Relaxed structures: Fm-3m TaN(100) on Pm-3m KMgF3(100)

8 cells of TaN(100) on 5 of KMgF3(100), with [010] along [012]; the film is strained by +0.6% and +0.6% in the plane and +0.0% along its normal. The learned potential PET-MAD placed the film on the substrate, for up to three pairs of terminations. DFT then relaxed up to 6 Å on each side of the interface, with the rest of the substrate held and the rest of the film rigid, and the same atoms of each slab alone.

The interface (75 F, 25 K, 25 Mg, 48 N and 48 Ta atoms), relaxed in r2SCAN+rVV10:
221
Lattice="3.95 7.9 0 -7.9 3.95 0 0 0 44.8" pbc="T T F"
F -1.979 1.975 6.638
F -5.929 5.925 6.638
F -1.979 5.925 6.638
F 1.971 5.925 6.638
F -1.979 9.875 6.638
K -3.951 3.949 6.713
K -0.001 3.949 6.713
K -3.951 7.899 6.713
K -0.001 7.899 6.713
K 3.949 7.899 6.713
Mg -1.978 1.975 8.617
F -0.002 1.975 8.632
F -5.926 3.95 8.633
F -1.976 3.95 8.633
F 1.974 3.95 8.633
Mg -5.928 5.925 8.617
F -3.952 5.925 8.632
Mg -1.978 5.925 8.617
F -0.002 5.925 8.632
Mg 1.972 5.925 8.617
F -1.976 7.9 8.633
F 1.974 7.9 8.633
F -3.952 9.875 8.632
Mg -1.978 9.875 8.617
F -0.002 9.875 8.632
F -1.977 1.975 10.61
K -3.953 3.946 10.621
K -0.003 3.946 10.621
F -5.927 5.925 10.61
F -1.977 5.925 10.61
F 1.973 5.925 10.61
K -3.953 7.896 10.621
K -0.003 7.896 10.621
K 3.947 7.896 10.621
F -1.977 9.875 10.61
F -3.95 1.975 12.596
Mg -1.975 1.975 12.596
F 0 1.975 12.596
F -5.925 3.95 12.596
F -1.975 3.95 12.596
F 1.975 3.95 12.596
Mg -5.925 5.925 12.596
F -3.95 5.925 12.596
Mg -1.975 5.925 12.596
F 0 5.925 12.596
Mg 1.975 5.925 12.596
F -1.975 7.9 12.596
F 1.975 7.9 12.596
F -3.95 9.875 12.596
Mg -1.975 9.875 12.596
K 0 0 14.571
F -1.975 1.975 14.571
K -3.95 3.95 14.571
K 0 3.95 14.571
F -5.925 5.925 14.571
F -1.975 5.925 14.571
F 1.975 5.925 14.571
K -3.95 7.9 14.571
K 0 7.9 14.571
F -1.975 9.875 14.571
F -3.95 1.975 16.546
Mg -1.975 1.975 16.546
F 0 1.975 16.546
F -5.925 3.95 16.546
F -1.975 3.95 16.546
F 1.975 3.95 16.546
Mg -5.925 5.925 16.546
F -3.95 5.925 16.546
Mg -1.975 5.925 16.546
F 0 5.925 16.546
Mg 1.975 5.925 16.546
F -1.975 7.9 16.546
F 1.975 7.9 16.546
F -3.95 9.875 16.546
Mg -1.975 9.875 16.546
K 0 0 18.521
F -1.975 1.975 18.521
K -3.95 3.95 18.521
K 0 3.95 18.521
F -5.925 5.925 18.521
F -1.975 5.925 18.521
F 1.975 5.925 18.521
K -3.95 7.9 18.521
K 0 7.9 18.521
F -1.975 9.875 18.521
F -5.913 3.924 20.433
F -3.992 9.849 20.423
Mg -1.951 1.989 20.528
F -1.952 3.965 20.465
Mg -5.918 5.882 20.512
F -3.923 5.933 20.457
Mg -1.942 5.935 20.494
F 0.013 5.924 20.492
Mg 1.973 5.95 20.538
F -1.943 7.901 20.484
F 1.985 7.932 20.539
Mg -2.027 9.879 20.509
F -0.006 9.869 20.541
F 0.02 1.965 20.55
F 1.958 3.933 20.558
K -3.923 3.945 22.235
K -3.935 7.883 22.26
K 0.022 3.889 22.433
K 0.073 7.927 22.401
F -5.726 5.622 22.499
F -1.92 5.961 22.533
F -2.343 9.812 22.484
F -1.895 2.204 22.567
F 1.862 6.081 22.574
K -0.074 0.161 22.905
F -5.8 7.742 23.806
F -0.233 9.968 23.795
Mg -2.095 9.693 24.444
Mg -2.518 2.393 24.548
Mg 1.861 5.49 24.519
Mg -5.44 5.864 24.468
Mg -1.871 6.066 24.537
F -2.727 4.295 24.621
F -0.061 5.299 24.648
F -3.677 6.79 24.621
F -1.224 7.891 24.611
F -4.223 10.018 24.63
F -5.842 3.726 24.695
F 0.615 2.082 24.836
F 2.158 8.608 24.818
N -3.748 2.195 26.603
N 2.095 4.225 26.617
N -4.873 5.31 26.609
N -1.856 6.167 26.644
N -2.691 9.162 26.563
N -1.032 3.135 26.679
N 1.145 6.982 26.665
N -7.709 4.169 26.815
Ta -1.83 1.005 27.005
Ta 0.928 2.265 26.973
Ta -5.722 3.33 26.993
Ta -2.879 4.229 27.016
Ta 0.065 5.111 27.012
Ta -3.801 7.181 26.986
Ta -0.815 8.124 26.985
Ta -4.63 10.089 27.016
Ta -3.924 2.174 28.882
Ta -0.792 3.213 28.92
Ta 2.009 4.133 28.889
Ta -4.787 5.149 28.897
Ta -1.952 6.109 28.898
Ta 1.107 7.193 28.917
Ta -2.836 9.107 28.882
Ta -0.026 0.207 28.996
N -1.915 1.315 29.182
N -5.875 3.208 29.159
N -2.825 4.097 29.167
N 0.106 5.232 29.165
N -6.765 6.073 29.162
N 3.036 6.092 29.166
N -3.872 7.16 29.164
N -0.901 8.078 29.159
N -3.866 2.193 31.141
N -0.787 3.209 31.142
N -4.739 5.182 31.122
N -1.89 6.144 31.143
N 1.183 7.163 31.143
N -2.774 9.136 31.113
N 0.075 0.213 31.207
N 2.053 4.155 31.152
Ta -1.875 1.306 31.375
Ta -5.788 3.256 31.378
Ta -2.794 4.121 31.387
Ta 0.114 5.236 31.383
Ta -6.727 6.084 31.386
Ta -3.832 7.222 31.384
Ta -0.818 8.062 31.384
Ta -4.773 10.018 31.375
Ta -0.143 0.154 33.366
Ta -4.093 2.129 33.366
Ta -1.131 3.116 33.366
Ta 1.832 4.104 33.366
Ta -5.081 5.091 33.366
Ta -2.118 6.079 33.366
Ta 0.844 7.066 33.366
Ta -3.106 9.041 33.366
N -2.128 1.139 33.56
N 0.835 2.127 33.56
N -6.078 3.114 33.56
N -3.115 4.102 33.56
N -0.153 5.089 33.56
N 2.809 6.077 33.56
N -4.103 7.064 33.56
N -1.14 8.052 33.56
N -0.08 0.175 35.571
N -4.03 2.15 35.571
N -1.068 3.138 35.571
N 1.895 4.125 35.571
N -5.018 5.113 35.571
N -2.055 6.1 35.571
N 0.908 7.088 35.571
N -3.042 9.063 35.571
Ta -2.053 1.159 35.815
Ta 0.909 2.147 35.815
Ta -6.003 3.134 35.815
Ta -3.041 4.122 35.815
Ta -0.078 5.109 35.815
Ta 2.884 6.097 35.815
Ta -4.028 7.084 35.815
Ta -1.065 8.072 35.815
Ta -0.121 0.143 37.736
Ta -4.071 2.118 37.736
Ta -1.108 3.105 37.736
Ta 1.854 4.093 37.736
Ta -5.058 5.08 37.736
Ta -2.096 6.068 37.736
Ta 0.867 7.056 37.736
Ta -3.083 9.03 37.736
N -2.095 1.133 38.091
N 0.867 2.12 38.091
N -6.045 3.108 38.091
N -3.083 4.095 38.091
N -0.12 5.082 38.091
N 2.842 6.07 38.091
N -4.07 7.058 38.091
N -1.108 8.045 38.091

The strained slab of Fm-3m TaN(100) alone (48 N and 48 Ta atoms), relaxed in r2SCAN+rVV10:
96
Lattice="3.95 7.9 0 -7.9 3.95 0 0 0 25.6" pbc="T T F"
N -3.704 2.245 7.091
N -0.728 3.257 7.083
N -7.652 4.22 7.088
N -4.678 5.231 7.081
N -1.727 6.196 7.088
N 1.247 7.206 7.082
N -5.679 8.17 7.091
N -2.703 9.182 7.083
Ta -1.708 1.293 7.473
Ta -5.661 3.27 7.473
Ta -2.714 4.215 7.47
Ta 0.264 5.245 7.473
Ta -6.664 6.189 7.468
Ta -3.683 7.218 7.473
Ta -0.74 8.164 7.468
Ta -4.689 10.14 7.47
Ta -3.682 2.329 9.393
Ta -0.842 3.165 9.386
Ta -7.632 4.303 9.392
Ta -4.791 5.139 9.386
Ta -1.707 6.278 9.392
Ta 1.134 7.114 9.386
Ta -5.657 8.254 9.393
Ta -2.817 9.09 9.386
N -1.792 1.17 9.585
N -5.739 3.144 9.585
N -2.723 4.324 9.585
N 0.186 5.119 9.585
N -6.673 6.297 9.583
N -3.767 7.096 9.585
N -0.748 8.272 9.583
N -4.698 10.249 9.585
N -3.62 2.3 11.582
N -0.77 3.217 11.603
N -7.57 4.275 11.582
N -4.72 5.191 11.602
N -1.645 6.25 11.582
N 1.205 7.166 11.602
N -5.595 8.225 11.582
N -2.745 9.142 11.603
Ta -1.687 1.2 11.822
Ta -5.635 3.174 11.824
Ta -2.689 4.325 11.834
Ta 0.29 5.149 11.823
Ta -6.638 6.296 11.833
Ta -3.662 7.125 11.822
Ta -0.713 8.271 11.833
Ta -4.664 10.25 11.834
Ta -0.044 0.23 13.805
Ta -3.994 2.205 13.805
Ta -1.031 3.192 13.805
Ta 1.931 4.18 13.805
Ta -4.981 5.167 13.805
Ta -2.019 6.155 13.805
Ta 0.944 7.142 13.805
Ta -3.006 9.117 13.805
N -2.029 1.215 13.999
N 0.934 2.203 13.999
N -5.979 3.19 13.999
N -3.016 4.178 13.999
N -0.054 5.165 13.999
N 2.909 6.153 13.999
N -4.004 7.14 13.999
N -1.041 8.128 13.999
N 0.019 0.251 16.01
N -3.931 2.226 16.01
N -0.968 3.213 16.01
N 1.994 4.201 16.01
N -4.918 5.189 16.01
N -1.956 6.176 16.01
N 1.007 7.163 16.01
N -2.943 9.139 16.01
Ta -1.954 1.235 16.253
Ta 1.009 2.223 16.253
Ta -5.904 3.21 16.253
Ta -2.941 4.198 16.253
Ta 0.021 5.185 16.253
Ta 2.984 6.173 16.253
Ta -3.929 7.16 16.253
Ta -0.966 8.148 16.253
Ta -0.022 0.219 18.175
Ta -3.971 2.194 18.175
Ta -1.009 3.181 18.175
Ta 1.954 4.169 18.175
Ta -4.959 5.156 18.175
Ta -1.996 6.144 18.175
Ta 0.966 7.131 18.175
Ta -2.984 9.106 18.175
N -1.996 1.208 18.53
N 0.967 2.196 18.53
N -5.946 3.183 18.53
N -2.983 4.171 18.53
N -0.021 5.158 18.53
N 2.942 6.146 18.53
N -3.971 7.133 18.53
N -1.008 8.121 18.53

The interface (75 F, 25 K, 25 Mg, 48 N and 48 Ta atoms), relaxed in r2SCAN+rVV10:
221
Lattice="3.95 7.9 0 -7.9 3.95 0 0 0 46.08" pbc="T T F"
F -3.953 1.976 6.905
F -0.003 1.976 6.905
F -5.934 3.95 6.905
F -1.984 3.95 6.905
F 1.966 3.949 6.905
F -3.953 5.926 6.905
F -0.003 5.926 6.905
F -1.984 7.899 6.905
F 1.966 7.899 6.905
F -3.953 9.876 6.905
Mg -1.979 1.976 7.014
Mg -5.929 5.926 7.014
Mg -1.979 5.926 7.014
Mg 1.971 5.926 7.014
Mg -1.979 9.876 7.014
K -3.953 3.949 8.898
K -0.003 3.949 8.898
K -3.953 7.899 8.898
K -0.003 7.899 8.898
K 3.947 7.899 8.898
F -1.976 1.975 8.953
F -5.926 5.925 8.953
F -1.976 5.925 8.953
F 1.974 5.925 8.953
F -1.976 9.875 8.953
Mg -1.974 1.976 10.934
F -0.002 1.974 10.926
F -5.929 3.951 10.927
F -1.979 3.95 10.927
F 1.971 3.95 10.927
Mg -5.924 5.926 10.934
F -3.952 5.925 10.926
Mg -1.974 5.926 10.934
F -0.002 5.924 10.926
Mg 1.976 5.926 10.934
F -1.979 7.901 10.927
F 1.971 7.901 10.927
F -3.952 9.874 10.926
Mg -1.974 9.876 10.934
F -0.002 9.874 10.926
K 0 0 12.915
F -1.975 1.975 12.915
K -3.95 3.95 12.915
K 0 3.95 12.915
F -5.925 5.925 12.915
F -1.975 5.925 12.915
F 1.975 5.925 12.915
K -3.95 7.9 12.915
K 0 7.9 12.915
F -1.975 9.875 12.915
F -3.95 1.975 14.89
Mg -1.975 1.975 14.89
F 0 1.975 14.89
F -5.925 3.95 14.89
F -1.975 3.95 14.89
F 1.975 3.95 14.89
Mg -5.925 5.925 14.89
F -3.95 5.925 14.89
Mg -1.975 5.925 14.89
F 0 5.925 14.89
Mg 1.975 5.925 14.89
F -1.975 7.9 14.89
F 1.975 7.9 14.89
F -3.95 9.875 14.89
Mg -1.975 9.875 14.89
K 0 0 16.865
F -1.975 1.975 16.865
K -3.95 3.95 16.865
K 0 3.95 16.865
F -5.925 5.925 16.865
F -1.975 5.925 16.865
F 1.975 5.925 16.865
K -3.95 7.9 16.865
K 0 7.9 16.865
F -1.975 9.875 16.865
F -3.95 1.975 18.84
Mg -1.975 1.975 18.84
F 0 1.975 18.84
F -5.925 3.95 18.84
F -1.975 3.95 18.84
F 1.975 3.95 18.84
Mg -5.925 5.925 18.84
F -3.95 5.925 18.84
Mg -1.975 5.925 18.84
F 0 5.925 18.84
Mg 1.975 5.925 18.84
F -1.975 7.9 18.84
F 1.975 7.9 18.84
F -3.95 9.875 18.84
Mg -1.975 9.875 18.84
F -1.975 1.933 20.832
K -3.953 3.949 20.839
K -0.02 3.927 20.823
K -7.878 3.972 20.826
F -1.943 5.926 20.829
F 1.973 5.927 20.797
F -5.924 5.962 20.834
K -3.931 7.88 20.824
K -0.025 7.922 20.824
F -2.014 9.877 20.835
Mg 1.964 5.929 22.707
Mg -1.977 1.958 22.838
F 0.009 1.974 22.788
F -1.97 3.938 22.761
F -5.931 3.962 22.791
Mg -5.913 5.944 22.847
F -3.943 5.932 22.772
Mg -1.967 5.913 22.834
F -1.985 7.895 22.79
Mg -1.998 9.881 22.843
F -0.01 9.863 22.787
F 1.975 4.004 22.878
F 0.038 5.926 22.861
F 1.969 7.852 22.881
F -4.011 9.882 22.882
K -3.908 3.933 24.735
K 0.036 0.092 24.814
F -1.955 1.948 24.771
K -0.008 3.919 24.817
F -1.955 5.874 24.776
F -5.875 5.994 24.795
K -3.92 7.873 24.82
K -0.082 7.885 24.797
F -2.045 9.881 24.77
F 1.693 5.925 25.697
N -2.383 2.962 27.64
N -6.335 4.853 27.645
N -3.37 5.899 27.637
N -0.385 6.909 27.607
N 2.64 7.895 27.621
N 0.596 3.922 27.672
N -4.32 8.803 27.701
N -1.32 9.838 27.68
Ta 1.61 5.96 27.837
Ta -0.43 1.949 28.045
Ta -1.407 4.922 28.041
Ta -5.358 6.778 28.024
Ta -4.333 3.929 28.084
Ta -2.298 7.876 28.054
Ta 0.652 8.87 28.061
Ta -3.277 10.77 28.063
Ta 0.489 3.874 29.931
Ta -0.322 6.888 29.923
Ta 2.452 7.806 29.918
Ta -4.301 8.929 29.949
Ta -2.293 2.95 29.967
Ta -6.254 4.954 29.962
Ta -3.469 5.852 29.959
Ta -1.512 9.798 29.977
N 1.572 5.797 30.102
N -5.353 6.993 30.135
N -0.386 1.837 30.155
N -4.335 3.821 30.176
N -1.416 4.973 30.156
N -2.385 7.775 30.154
N 0.54 8.92 30.162
N -3.401 10.948 30.165
N -2.259 2.956 32.15
N -0.292 6.908 32.129
N 0.563 3.911 32.168
N -6.211 4.936 32.152
N -3.394 5.872 32.173
N 2.531 7.859 32.152
N -4.247 8.888 32.154
N -1.427 9.826 32.186
Ta -0.32 1.872 32.395
Ta -4.267 3.828 32.407
Ta -1.372 5.002 32.394
Ta 1.647 5.83 32.391
Ta -5.326 6.97 32.388
Ta -2.297 7.784 32.397
Ta 0.606 8.944 32.39
Ta -3.36 10.932 32.39
Ta -2.622 2.848 34.372
Ta 0.34 3.835 34.372
Ta -6.572 4.823 34.372
Ta -3.61 5.81 34.372
Ta -0.647 6.798 34.372
Ta 2.315 7.785 34.372
Ta -4.597 8.773 34.372
Ta -1.635 9.76 34.372
N -0.657 1.858 34.566
N -4.607 3.833 34.566
N -1.645 4.821 34.566
N 1.318 5.808 34.566
N -5.595 6.796 34.566
N -2.632 7.783 34.566
N 0.33 8.771 34.566
N -3.62 10.746 34.566
N -2.559 2.869 36.577
N 0.403 3.857 36.577
N -6.509 4.844 36.577
N -3.547 5.832 36.577
N -0.584 6.819 36.577
N 2.378 7.807 36.577
N -4.534 8.794 36.577
N -1.572 9.782 36.577
Ta -0.582 1.878 36.821
Ta -4.532 3.853 36.821
Ta -1.57 4.841 36.821
Ta 1.393 5.828 36.821
Ta -5.52 6.816 36.821
Ta -2.557 7.803 36.821
Ta 0.405 8.791 36.821
Ta -3.545 10.766 36.821
Ta -2.6 2.837 38.741
Ta 0.363 3.825 38.741
Ta -6.55 4.812 38.741
Ta -3.587 5.8 38.741
Ta -0.625 6.787 38.741
Ta 2.338 7.774 38.741
Ta -4.575 8.762 38.741
Ta -1.613 9.749 38.741
N -0.624 1.851 39.097
N -4.574 3.826 39.097
N -1.612 4.814 39.097
N 1.351 5.801 39.097
N -5.562 6.789 39.097
N -2.599 7.777 39.097
N 0.363 8.764 39.097
N -3.587 10.739 39.097
